Relaxed structures from a DFT study of gaseous SbH2Br; name: bromodihydridoantimony

They can include metastable forms and fragments. An ion may have rearranged or come apart. Learned potentials proposed many of the starting structures.

The neutral form of SbH2Br (1 Br, 2 H and 1 Sb atoms, singlet), relaxed in ωB97X-D3(BJ):
4
pbc="F F F"
Sb 0.792 -0.113 -0.157
H 0.394 0.938 1.122
H -0.036 -1.394 0.597
Br -1.15 0.569 -1.562

The cation of SbH2Br (1 Br, 2 H and 1 Sb atoms, charge +1, doublet), relaxed in ωB97X-D3(BJ):
4
pbc="F F F"
Sb 1.296 -0.435 -0.426
H -0.854 1.871 0.028
H 0.651 -1.933 0.052
Br -1.094 0.497 0.347

The anion of SbH2Br (1 Br, 2 H and 1 Sb atoms, charge -1, doublet), relaxed in ωB97X-D3(BJ):
4
pbc="F F F"
Sb 0.981 -0.214 0.154
H 0.279 0.951 1.182
H -0.157 -1.393 0.623
Br -1.103 0.656 -1.958
